Relaxed structures: amorphous C56H44 at 1.779 g/cm³

A learned potential made each cell by melting and quenching, and DFT then relaxed it at 0 K.

A cell of the glass, at a fixed density (C81H64), relaxed in r2SCAN+rVV10:
145
Lattice="9.8933 0 0 0 9.8933 0 0 0 9.8933" pbc="T T T"
C 6.141 5.883 0.113
C 0.737 7.227 0.127
H 8.529 2.591 0.179
C 7.629 5.674 0.233
H 4.881 9.112 0.175
C 4.066 9.834 0.304
H 8.03 0.031 0.355
C 1.335 0.78 0.417
C 4.269 2.399 0.379
H 0.361 1.237 0.487
H 7.392 7.81 0.512
C 8.218 7.106 0.586
H 5.79 6.74 0.682
C 4.037 4.764 0.803
C 4.475 1.226 0.986
C 3.706 3.474 1.13
H 9.615 3.612 1.065
H 0.842 6.694 1.078
C 3.562 7.12 1.1
H 7.212 3.831 1.343
C 3.085 9.374 1.311
C 1.9 0.182 1.523
C 7.82 4.73 1.484
C 3.45 5.795 1.532
H 0.024 5.218 1.586
H 8.5 7.043 1.625
C 9.265 4.364 1.777
H 7.29 9.221 1.906
C 2.675 3.23 2.034
C 3.183 8.152 1.965
H 4.45 1.22 2.069
H 9.016 8.894 2.065
H 2.342 2.22 2.19
H 7.397 5.231 2.352
H 6.204 6.878 2.371
H 0.029 1.693 2.479
H 5.429 4.982 2.585
C 2.615 5.542 2.634
C 8.1 9.088 2.617
C 2.083 4.251 2.749
C 1.38 0.138 2.867
H 5.619 9.296 3.015
H 8.238 0.141 3.128
C 9.582 3.81 3.138
H 6.392 0.991 3.163
C 0.44 1.058 3.249
H 8.958 6.174 3.199
C 2.599 7.955 3.23
H 5.621 3.413 3.378
C 6.58 7.094 3.359
H 4.125 4.297 3.513
C 5.193 4.415 3.477
H 0.034 7.612 3.459
C 0.961 3.86 3.588
C 7.791 7.974 3.624
C 5.831 0.217 3.709
C 2.482 6.585 3.65
C 9.048 7.069 3.806
C 1.868 9.052 3.791
H 4.878 0.679 3.97
C 8.58 3.196 3.983
H 7.641 3.723 4.049
H 1.216 3.319 4.493
C 6.184 6.466 4.497
C 9.864 1.19 4.558
C 5.722 5.129 4.657
C 8.861 2.192 4.881
C 2.405 6.155 4.924
C 6.558 9.67 4.928
C 7.423 8.473 5.018
H 2.289 5.101 5.103
H 0.212 5.848 5.139
C 1.332 9.131 5.079
C 9.322 6.582 5.237
H 4.357 8.311 5.346
H 3.801 3.456 5.419
C 0.406 0.206 5.467
H 8.285 8.77 5.619
C 4.512 2.677 5.673
H 0.334 4.018 5.696
C 6.305 4.37 5.678
C 6.923 7.077 5.662
H 2.932 1.199 5.818
C 5.836 3.015 5.833
C 8.056 6.058 5.806
H 2.479 6.803 5.78
H 9.716 7.412 5.821
H 1.627 8.396 5.804
C 4.004 1.368 5.915
C 7.659 4.773 6.109
C 4.816 0.328 6.25
C 6.309 0.515 6.186
C 8.266 2.249 6.278
C 4.36 8.783 6.338
C 6.734 1.976 6.408
C 0.085 4.148 6.74
H 2.93 5.093 6.719
H 3.325 8.758 6.696
C 9.684 0.167 6.782
H 9.882 5.212 6.845
C 8.51 3.693 6.866
H 1.833 2.928 7.047
C 6.27 7.259 6.984
H 6.783 9.835 6.987
C 8.872 1.219 7.203
C 5.227 8.024 7.277
H 0.64 8.159 7.31
H 6.573 2.059 7.484
C 1.334 3.767 7.555
C 2.346 4.964 7.623
C 9.856 8.941 7.603
H 5.361 4.382 7.721
H 6.792 6.82 7.83
H 0.544 6.163 7.885
H 3.801 0.34 8.025
H 6.86 3.926 8.146
C 1.595 6.148 8.121
H 1.489 0.996 8.167
H 3.562 2.639 8.21
H 8.375 5.825 8.157
C 7.925 3.766 8.315
H 5.064 8.189 8.33
H 5.119 1.937 8.372
H 3.077 4.712 8.386
C 8.399 1.203 8.521
C 5.106 4.023 8.71
C 4.473 2.696 8.822
C 9.171 8.794 8.796
H 3.937 6.533 8.946
C 3.284 0.258 8.963
C 1.133 3.403 9.004
C 8.387 5.074 8.952
C 1.996 0.664 9.06
H 3.459 8.198 9.095
C 7.916 2.471 9.177
H 0.272 2.771 9.152
C 1.888 6.95 9.163
C 8.453 0.026 9.252
H 9.425 5.011 9.252
H 2.001 2.88 9.376
C 3.315 7.211 9.522
H 6.906 2.327 9.584
H 1.054 4.293 9.624
C 9.386 7.668 9.722
C 5.168 4.923 9.764

A cell of the glass, at a fixed density (C82H64), relaxed in r2SCAN+rVV10:
146
Lattice="9.9313 0 0 0 9.9313 0 0 0 9.9313" pbc="T T T"
H 3.671 2.81 0.078
H 4.308 5.23 0.101
C 8.476 8.9 0.119
H 7.749 5.634 0.161
H 2.642 5.69 0.212
H 2.656 0.785 0.266
C 3.338 4.892 0.463
C 7.933 7.735 0.594
C 2.76 8.217 0.626
H 8.389 9.771 0.732
C 9.605 2.332 0.835
C 0.807 3.154 0.815
H 0.905 7.083 0.83
H 0.478 9.901 0.803
C 6.547 3.31 0.934
H 6.631 2.227 0.97
H 4.571 9.27 0.984
H 5.505 3.586 1.052
H 4.737 6.8 1.095
C 2.946 0.628 1.31
H 1.11 5.102 1.274
C 1.759 7.505 1.36
H 6.258 8.631 1.431
C 3.594 9.173 1.435
H 3.695 1.388 1.554
H 7.155 3.75 1.725
C 0.418 0.303 1.839
H 8.272 1.041 1.808
C 7.044 7.957 1.772
C 1.06 4.187 1.871
C 5.228 6.291 1.914
C 9.279 1.422 1.952
C 3.443 4.682 1.957
H 5.459 0.861 2.095
C 1.787 0.82 2.249
H 1.697 1.885 2.37
C 6.435 6.764 2.364
H 0.101 9.36 2.414
C 4.622 5.206 2.529
H 7.603 8.517 2.523
C 2.363 4.078 2.598
C 1.884 7.308 2.722
C 9.863 4.432 2.842
C 3.84 8.767 2.844
H 9.306 1.859 2.935
H 4.831 2.749 3.016
C 5.681 0.433 3.064
C 9.657 5.861 3.095
H 2.089 0.453 3.229
C 7.218 6.018 3.267
C 8.56 6.519 3.442
C 3.03 7.846 3.441
H 7.716 0.226 3.478
H 7.188 1.895 3.484
C 0.991 6.509 3.5
C 4.948 9.337 3.557
C 6.89 0.889 3.78
C 2.282 3.373 3.842
C 5.226 4.687 3.782
H 8.671 7.542 3.795
C 9.755 3.564 3.922
C 6.726 4.922 3.908
C 4.798 3.26 3.987
C 1.013 2.783 4.256
H 0.719 9.522 4.319
H 9.193 0.545 4.495
C 3.431 3.063 4.541
H 5.508 2.751 4.623
H 4.784 5.286 4.598
C 3.364 7.336 4.745
C 1.261 6.192 4.794
C 5.335 8.751 4.85
C 8.704 3.64 4.949
C 0.216 0.325 4.965
C 1.118 1.549 5.023
C 7.46 4.237 4.966
C 6.778 0.769 5.28
H 0.564 5.542 5.304
C 4.605 7.6 5.33
C 2.463 6.523 5.434
H 7.768 0.855 5.717
H 6.196 1.585 5.728
C 3.324 2.267 5.7
C 6.156 9.431 5.679
C 2.261 1.339 5.763
H 2.879 9.296 5.764
H 7.035 7.002 5.896
H 9.734 7.517 5.912
H 8.215 8.383 5.904
H 5.63 4.37 6.005
C 9.257 3.148 6.193
H 0.328 3.519 6.344
C 6.675 4.242 6.259
C 0.001 9.623 6.337
C 5.016 6.796 6.403
C 9.173 8.304 6.425
C 2.518 0.078 6.528
C 4.272 2.278 6.692
H 8.981 5.61 6.661
C 2.751 6.034 6.715
H 6.278 9.119 6.707
H 4.951 3.1 6.76
H 6.767 3.3 6.778
C 6.445 6.713 6.766
H 9.336 0.435 6.857
C 4.064 6.076 7.125
C 1.277 9.405 7.12
C 8.835 2.391 7.201
H 1.151 4.678 7.165
H 1.439 8.334 7.197
H 7.86 1.928 7.278
C 6.952 5.365 7.256
H 1.675 2.703 7.522
H 6.658 7.448 7.547
C 3.608 0.108 7.566
C 4.446 1.239 7.613
C 8.43 5.519 7.597
C 1.626 5.572 7.553
H 0.854 6.34 7.587
C 8.935 7.971 7.893
H 4.362 5.593 8.048
H 8.799 4.647 8.136
H 1.182 9.779 8.139
H 6.418 5.098 8.181
C 9.653 2.331 8.37
C 1.073 2.674 8.418
C 8.59 6.724 8.439
H 9.254 0.078 8.485
C 5.522 1.325 8.503
C 3.856 9.001 8.495
H 6.062 2.259 8.594
H 3.353 3.744 8.58
H 1.922 5.366 8.569
H 2.116 7.582 8.676
C 8.954 9.027 8.784
C 5.149 8.966 9.048
C 5.927 0.18 9.136
C 2.863 8.163 9.191
H 8.047 1.574 9.528
C 9.018 2.042 9.559
C 1.61 3.141 9.603
C 3.034 3.612 9.619
H 5.459 8.057 9.552
H 6.818 0.162 9.734
C 8.094 6.605 9.746
H 6.914 3.661 9.901

A cell of the glass, at a fixed density (C81H64), relaxed in r2SCAN+rVV10:
145
Lattice="9.8933 0 0 0 9.8933 0 0 0 9.8933" pbc="T T T"
H 6.13 8.385 0.028
C 0.277 0.397 0.198
C 5.228 0.874 0.191
C 3.784 0.956 0.155
H 2.702 5.335 0.306
C 1.954 6.132 0.329
H 4.501 8.35 0.417
H 4.979 3.29 0.688
C 8.066 2.839 0.84
C 7.937 5.71 0.763
H 5.068 5.85 0.813
C 7.229 6.834 0.927
C 2.687 7.362 0.883
C 1.743 8.562 0.943
C 0.515 4.179 1.043
H 9.874 6.311 1.06
C 3.171 1.46 1.225
H 2.098 1.556 1.303
H 3.493 4.013 1.328
C 0.84 5.672 1.25
H 6.946 0.509 1.381
C 5.898 0.78 1.385
C 9.824 0.67 1.5
H 7.216 2.623 1.477
H 1.306 3.594 1.531
C 4.41 3.483 1.595
C 9.054 3.714 1.622
H 9.052 1.391 1.696
H 8.121 8.882 1.78
C 8.222 4.896 1.923
C 4.03 2.116 2.25
H 5.008 4.123 2.239
H 5.947 7.887 2.225
H 1.112 5.858 2.285
C 3.097 7.208 2.345
C 6.849 7.265 2.272
C 1.415 8.871 2.314
H 4.082 7.687 2.429
C 5.335 1.376 2.506
C 0.463 0.01 2.584
H 9.252 3.192 2.565
C 7.998 8.204 2.622
H 3.227 6.173 2.675
H 8.931 7.637 2.704
C 7.637 5.096 3.12
C 2.135 8.008 3.139
C 6.63 6.114 3.218
H 2.342 2.77 3.428
C 6.118 1.826 3.562
C 3.331 2.332 3.568
H 1.286 4.329 3.671
H 5.012 7.11 3.696
C 7.538 1.568 3.761
C 8.253 0.438 3.858
C 9.752 0.497 3.906
H 8.12 2.484 3.866
H 7.854 4.427 3.94
C 5.493 6.17 3.932
C 7.698 8.952 3.91
H 0.17 1.545 4.007
H 6.608 9.042 3.99
H 3.18 1.361 4.051
C 5.586 2.943 4.25
H 1.634 5.967 4.178
H 2.039 7.926 4.203
C 4.257 3.242 4.304
C 1.385 4.972 4.553
H 6.297 3.621 4.69
H 8.229 7.046 4.771
C 3.833 4.461 4.888
C 4.596 5.596 4.907
H 0.409 5.04 5.034
H 5.455 8.069 5.018
C 8.248 8.101 5.066
C 0.332 9.615 5.072
H 4.083 0.068 5.153
C 2.462 4.491 5.474
C 9.619 8.493 5.495
C 1.552 0.155 5.704
H 8.055 3.653 5.726
H 3.013 6.716 5.679
C 3.76 9.07 5.684
C 4.735 7.976 5.824
H 6.586 9.835 5.849
C 4.086 6.616 5.855
H 7.588 8.156 5.942
H 5.972 1.56 6.019
C 1.738 1.435 6.084
H 9.549 1.846 6.079
H 5.649 3.435 6.139
C 2.47 9.003 6.082
C 0.62 2.304 6.232
H 2.696 1.713 6.507
C 0.412 7.736 6.514
C 6.407 0.73 6.568
C 2.169 4.016 6.708
C 8.134 4.114 6.707
H 5.355 8.087 6.713
H 8.074 2.066 6.828
C 0.709 3.534 6.79
C 1.766 7.975 6.825
H 4.133 6.186 6.857
H 8.665 6.448 6.861
C 5.679 4.031 7.025
C 9.666 6.716 7.161
H 8.443 0.433 7.336
C 7.653 1.195 7.301
C 9.359 4.155 7.305
C 6.903 4.55 7.366
H 4.425 0.558 7.456
C 5.468 0.321 7.668
C 3.176 3.623 7.692
C 4.528 3.806 7.862
H 5.719 6.894 7.902
H 7.787 8.431 7.869
H 5.537 9.145 7.864
C 2.303 7.394 8.023
H 3.888 8.75 8.032
C 0.333 6.059 8.259
C 7.042 5.394 8.531
C 3.443 7.931 8.549
H 2.754 3.116 8.555
C 7.188 1.529 8.695
C 9.493 4.787 8.675
H 8.884 2.622 8.841
C 1.518 6.475 8.803
H 1.372 9.093 8.772
C 5.97 0.962 8.89
H 4.838 3.544 8.872
C 6.052 6.516 8.873
C 7.976 8.302 8.935
H 1.572 4.209 9.131
H 8.917 7.783 9.063
H 3.246 0.622 9.17
H 4.195 5.504 9.217
H 9.723 0.933 9.268
H 0.529 2.863 9.257
C 8.163 5.237 9.286
H 8.097 9.29 9.372
C 8.063 2.36 9.474
C 0.591 3.924 9.474
C 6.826 7.606 9.626
C 4.791 6.252 9.726
C 1.166 9.27 9.807
C 3.922 7.536 9.875

A cell of the glass, at a fixed density (C82H64), relaxed in r2SCAN+rVV10:
146
Lattice="9.9313 0 0 0 9.9313 0 0 0 9.9313" pbc="T T T"
H 5.48 1.275 0.099
C 5.076 7.786 0.188
C 8.673 6.001 0.255
H 5.456 3.589 0.438
H 1.05 2.845 0.627
C 0.326 3.651 0.648
H 3.673 9.277 0.633
C 7.134 9.338 0.567
C 6.293 1.686 0.695
C 1.075 5.011 0.685
C 3.176 2.636 0.791
C 0.17 6.23 0.796
C 3.918 8.225 0.756
C 8.135 8.344 0.754
C 6.257 3.014 0.884
C 7.286 0.688 1.054
H 3.468 1.661 1.128
H 8.049 5.734 1.138
C 2.494 4.938 1.238
C 2.929 7.426 1.304
C 0.437 7.489 1.311
H 6.998 3.568 1.435
C 1.711 8.071 1.563
C 2.978 3.633 1.68
C 9.228 8.456 1.692
H 4.433 0.485 1.786
C 8.531 0.976 1.787
H 4.274 5.867 1.821
C 9.453 3.537 1.931
C 3.205 6.084 1.881
C 9.494 0.006 1.952
H 8.782 4.391 2.02
C 1.845 9.316 2.274
C 8.665 2.328 2.426
C 0.816 0.231 2.574
H 3.235 3.519 2.731
H 0.263 3.735 2.712
H 8.898 8.108 2.686
C 4.184 0.467 2.839
H 6.217 9.761 2.846
H 2.964 6.111 2.949
H 5.117 7.395 2.878
H 3.879 1.484 3.098
H 3.521 8.425 3.11
C 3.078 9.409 3.11
H 1.507 2.145 3.205
H 1.593 7.507 3.41
H 6.726 7.489 3.538
C 5.455 0.085 3.582
C 1.021 1.257 3.615
C 8.054 2.548 3.615
H 6.33 5.289 3.586
H 5.702 3.665 3.721
C 5.67 7.505 3.809
H 8.57 6.978 3.87
H 0.085 1.556 4.058
C 7.839 3.909 4.138
H 1.512 4.093 4.108
H 1.058 6.037 4.149
H 2.732 9.554 4.133
H 7.978 0.506 4.189
C 6.396 4.371 4.17
H 1.658 0.882 4.415
H 5.401 2.094 4.363
C 1.344 7.064 4.365
H 0.018 8.758 4.378
C 5.977 1.187 4.475
C 7.492 1.449 4.484
H 5.441 6.663 4.455
C 5.299 8.798 4.487
H 9.748 4.543 4.635
H 3.137 2.254 4.722
C 8.705 4.724 4.735
H 4.262 8.688 4.808
H 3.368 5.292 4.89
C 8.716 7.197 4.931
C 0.191 7.863 5.002
C 1.506 3.668 5.117
H 0.67 2.974 5.167
H 8.002 7.972 5.18
C 2.771 3.009 5.406
C 2.461 7.146 5.355
H 3.417 0.396 5.548
C 6.18 4.601 5.624
C 3.246 6.069 5.635
C 8.378 5.858 5.687
C 6.052 9.152 5.708
H 1.332 4.455 5.839
C 6.064 0.678 5.922
H 9.266 0.302 5.991
C 7.469 1.4 6.114
C 0.841 8.432 6.244
C 6.958 5.49 6.291
H 6.294 7.211 6.321
C 2.173 8.212 6.312
C 5.886 3.334 6.355
H 0.482 6.035 6.375
C 3.509 3.303 6.469
C 6.547 8.248 6.526
C 3.563 0.393 6.627
C 4.785 2.627 6.622
C 8.669 0.696 6.825
C 7.141 2.68 6.769
C 9.446 5.768 6.789
C 4.918 1.124 6.88
H 0.229 2.285 6.933
H 2.763 1.033 6.996
C 3.292 5.689 6.999
H 0.283 8.994 6.96
H 4.158 8.265 7.102
C 3.262 8.884 7.148
H 9.531 4.755 7.153
C 3.198 4.396 7.42
C 9.642 1.634 7.646
H 9.248 6.459 7.61
C 7.437 8.501 7.607
H 5.617 4.805 7.737
H 3.117 6.477 7.72
C 8.305 9.508 7.745
C 6.555 5.363 7.783
H 5.263 0.96 7.911
C 7.749 3.172 7.859
H 1.276 0.1 8.018
H 2.977 8.933 8.206
C 7.532 4.478 8.435
C 0.756 0.914 8.502
C 8.844 2.508 8.594
H 0.385 4.021 8.551
C 6.209 6.505 8.614
H 3.562 2.075 8.688
H 8.858 9.489 8.674
H 1.503 1.648 8.793
C 2.85 4.076 8.782
C 7.041 7.693 8.796
H 5.666 9.414 8.877
C 3.159 2.855 9.319
C 9.539 3.704 9.268
C 8.509 4.792 9.303
H 2.416 6.129 9.333
H 0.328 0.535 9.434
H 8.412 1.861 9.364
C 5.232 6.494 9.548
C 6.128 8.708 9.571
C 2.293 5.103 9.661
H 4.558 5.664 9.693
C 8.061 7.326 9.812

A cell of the glass, at a fixed density (C81H64), relaxed in r2SCAN+rVV10:
145
Lattice="9.8933 0 0 0 9.8933 0 0 0 9.8933" pbc="T T T"
H 9.33 5.032 0.091
C 6.321 8.661 0.32
H 8.731 7.3 0.414
H 7.403 8.714 0.39
H 5.877 2.011 0.489
H 6.849 5.83 0.49
H 9.294 9.769 0.516
C 8.571 1.888 0.671
H 3.228 1.063 0.763
C 3.623 0.056 0.882
C 4.082 6.851 0.997
C 4.278 4.16 1.249
C 2.769 7.653 1.191
H 7.05 0.542 1.26
H 5.464 0.802 1.281
C 2.542 9.007 1.251
C 9.58 2.543 1.507
C 2.194 5.48 1.618
C 1.75 6.789 1.553
C 7.585 1.358 1.695
C 3.687 5.465 1.687
C 5.705 8.698 1.725
C 1.275 9.426 1.74
C 4.856 0.086 1.793
C 1.018 2.161 1.839
C 1.296 4.535 1.943
H 7.991 3.879 2.004
C 0.472 7.169 1.979
H 7.684 7.28 1.987
C 5 7.436 2.039
H 6.898 2.107 2.091
C 0.268 8.538 2.062
C 9.84 4.87 2.224
H 3.309 1.961 2.277
C 1.731 3.226 2.326
C 4.73 3.442 2.336
C 1.164 0.833 2.401
C 9.002 3.649 2.364
C 9.424 6.173 2.355
H 6.511 8.832 2.448
H 8.163 0.945 2.526
H 9.249 8.944 2.48
H 7.368 5.78 2.773
C 8.06 6.621 2.771
C 4.169 2.121 2.928
C 4.675 0.716 3.175
C 4.054 5.591 3.209
C 4.948 6.784 3.205
H 3.821 0.222 3.647
C 4.6 4.203 3.643
C 2.167 3.219 3.741
H 1.919 8.588 3.743
C 1.507 0.745 3.791
C 8.831 3.214 3.836
H 3.156 5.818 3.796
H 6.76 1.006 3.865
H 7.892 2.669 3.909
H 6.67 4.619 3.865
C 3.632 3.015 4.108
H 5.43 7.141 4.099
C 7.951 7.393 4.091
H 6.996 7.902 4.142
C 5.813 0.569 4.172
H 1.834 4.158 4.202
H 8.704 8.173 4.192
H 1.219 6.081 4.343
H 8.646 4.15 4.362
H 6.002 9.41 4.382
C 1.974 9.459 4.387
C 1.393 2.112 4.462
C 5.866 4.241 4.494
C 9.811 2.401 4.653
H 6.14 3.207 4.727
H 0.34 7.506 4.899
H 8.017 6.756 4.967
H 5.524 1.033 5.118
H 3.604 7.26 5.081
C 0.815 6.588 5.226
C 3.45 2.501 5.542
H 9.023 5.161 5.484
H 5.824 6.133 5.595
C 2.139 2.059 5.725
C 2.717 9.152 5.675
H 3.626 9.762 5.736
C 9.299 1.839 5.758
C 5.848 5.062 5.781
H 8.235 1.94 5.962
H 1.071 3.904 5.981
C 9.8 5.674 6.041
C 3.08 7.663 5.957
H 7.416 0.203 6.114
H 5.384 8.842 6.116
H 2.951 5.021 6.236
H 6.77 4.874 6.344
C 1.868 6.852 6.268
H 5.007 4.832 6.437
H 2.143 9.451 6.544
H 5.296 2.8 6.648
C 0.181 1.046 6.683
C 4.261 2.488 6.667
C 0.888 4.701 6.684
H 9.291 6.3 6.777
C 8.04 9.529 6.783
C 1.564 1.54 6.887
C 2.183 5.499 6.873
C 5.208 8.272 7.019
H 1.357 7.399 7.055
C 4.028 7.548 7.141
C 9.391 9.792 7.109
H 0.524 4.196 7.576
C 7.568 8.489 7.621
C 3.663 2.232 7.907
C 6.238 8.083 7.893
C 2.37 1.694 8.026
H 6.844 3.569 7.993
C 9.796 8.731 8.061
C 2.874 5.591 8.222
H 8.96 5.125 8.273
C 3.833 6.681 8.302
C 8.629 7.951 8.347
H 1.947 9.226 8.48
H 6.815 5.631 8.644
C 1.112 8.557 8.635
H 5.791 1.177 8.83
H 1.984 3.842 8.784
C 6.931 2.948 8.882
H 0.489 5.951 8.922
H 8.37 0.474 9.035
H 1.988 1.513 9.025
H 8.967 3.31 8.993
C 2.811 4.497 9.034
C 4.386 2.722 9.094
C 9.348 5.68 9.118
H 0.136 1.015 9.291
C 5.743 2.154 9.326
C 8.451 6.869 9.346
C 5.978 7.504 9.261
H 1.283 7.72 9.291
C 7.004 6.361 9.437
C 8.12 2.834 9.47
C 4.594 6.948 9.451
H 6.032 9.569 9.69
C 9.106 0.735 9.786
C 3.869 3.763 9.812
H 3.977 9.663 9.772

A cell of the glass, at a fixed density (C82H64), relaxed in r2SCAN+rVV10:
146
Lattice="9.9313 0 0 0 9.9313 0 0 0 9.9313" pbc="T T T"
C 0.58 7.08 0.033
H 6.712 9.05 0.025
H 9.674 9.65 0.167
C 4.007 0.792 0.274
H 5.322 6.575 0.292
H 3.318 9.878 0.252
H 7.591 4.696 0.379
C 5.836 2.738 0.523
C 4.726 3.601 0.498
C 8.66 1.89 0.792
C 1.702 3.758 0.794
H 1.765 2.663 0.859
C 8.324 6.617 0.896
C 0.203 4.146 0.954
C 9.498 7.259 1.016
C 7.12 8.713 0.959
C 5.787 6.481 1.271
H 3.05 6.797 1.263
H 3.751 8.397 1.255
H 6.026 5.426 1.402
C 7.068 7.272 1.439
C 9.403 2.935 1.459
H 9.613 8.131 1.635
C 8.565 0.793 1.69
C 4.544 0.935 1.675
H 0.139 4.897 1.742
H 6.664 1.216 1.779
C 5.839 1.889 1.767
C 4.05 3.866 1.755
C 2.689 4.25 1.83
C 7.889 9.47 1.803
C 3.542 7.541 1.901
H 4.972 9.896 1.908
H 2.616 0.338 2.362
C 4.851 6.939 2.394
H 2.851 2.056 2.535
C 3.355 1.1 2.617
C 9.679 2.51 2.747
H 1.647 8.304 2.666
H 5.618 8.891 2.793
C 9.302 1.152 2.858
C 5.821 2.715 3.018
C 4.757 3.628 2.991
C 2.249 4.757 3.029
H 4.592 6.075 3.001
C 7.182 7.513 2.95
C 2.605 7.924 3.035
C 8.074 8.701 3.036
H 1.237 5.108 3.122
C 5.714 7.904 3.225
H 8.528 4.576 3.346
H 7.478 6.628 3.515
H 9.56 6.636 3.523
H 3.628 0.95 3.659
H 2.407 7.049 3.651
H 3.041 8.68 3.688
C 9.589 0.361 3.939
C 9.901 3.208 3.984
C 8.95 9.015 4.034
H 7.376 1.815 4.176
C 6.534 2.497 4.212
C 4.255 4.04 4.237
C 9.17 4.325 4.194
C 2.998 4.677 4.215
H 5.374 0.148 4.391
H 1.907 2.589 4.511
C 9.723 6.689 4.602
C 5.384 8.018 4.646
H 1.602 0.38 4.716
H 5.547 5.94 4.685
H 0.87 6.716 4.718
C 0.65 0.891 4.923
C 0.891 2.432 4.877
C 9.167 8.013 5.129
C 5.202 9.279 5.108
C 9.126 5.403 5.23
H 3.889 1.547 5.288
C 5.176 6.734 5.322
C 6.167 3.079 5.446
C 2.413 4.961 5.442
C 4.942 3.786 5.473
H 1.4 5.299 5.479
H 8.07 5.61 5.469
H 4.101 6.559 5.463
H 8.196 7.822 5.591
H 7.082 0.432 5.722
H 0.391 0.581 5.936
H 0.866 2.862 5.874
H 9.819 8.406 5.915
H 8.811 2.236 6.134
H 9.607 5.14 6.179
C 4.002 1.115 6.284
H 5.653 6.607 6.287
C 4.518 9.67 6.277
H 8.607 9.893 6.427
H 6.713 8.11 6.494
C 7.685 0.503 6.625
C 2.974 4.551 6.636
H 4.865 1.697 6.703
C 4.299 4.112 6.72
C 6.961 3.002 6.768
H 7.518 3.956 6.771
C 8.07 1.964 6.886
C 2.851 1.401 7.118
H 2.455 2.393 7.059
H 3.232 6.696 7.216
H 0.608 2.066 7.262
C 4.261 8.892 7.387
H 8.669 7.407 7.474
C 6.699 8.265 7.567
C 1.947 4.553 7.677
H 7.811 5.275 7.773
C 7.016 9.745 7.791
C 2.304 0.441 7.899
H 1.414 3.644 7.926
H 5.031 6.905 7.943
C 6.122 3.045 8.038
C 4.915 3.765 8.001
C 2.481 6.824 7.975
C 5.268 7.966 8.03
C 3.009 9.138 7.996
H 6.123 0.368 8.082
C 0.194 1.587 8.134
C 7.825 7.4 8.169
C 8.742 1.944 8.255
C 1.628 5.738 8.258
C 2.305 8.044 8.546
C 1.023 0.6 8.608
C 7.514 5.959 8.568
H 7.7 9.819 8.633
H 6.444 5.81 8.701
H 9.512 4.136 8.81
H 8.208 7.931 9.037
H 5.166 8.178 9.102
C 4.337 4.158 9.216
H 3.573 4.916 9.217
C 6.634 2.585 9.302
C 0.643 5.911 9.269
C 8.013 2.071 9.397
C 1.217 8.264 9.447
H 4.791 0.614 9.468
C 0.635 9.503 9.515
C 9.602 4.847 9.632
H 2.043 3.977 9.726
H 3.443 1.662 9.877
C 8.219 5.479 9.87
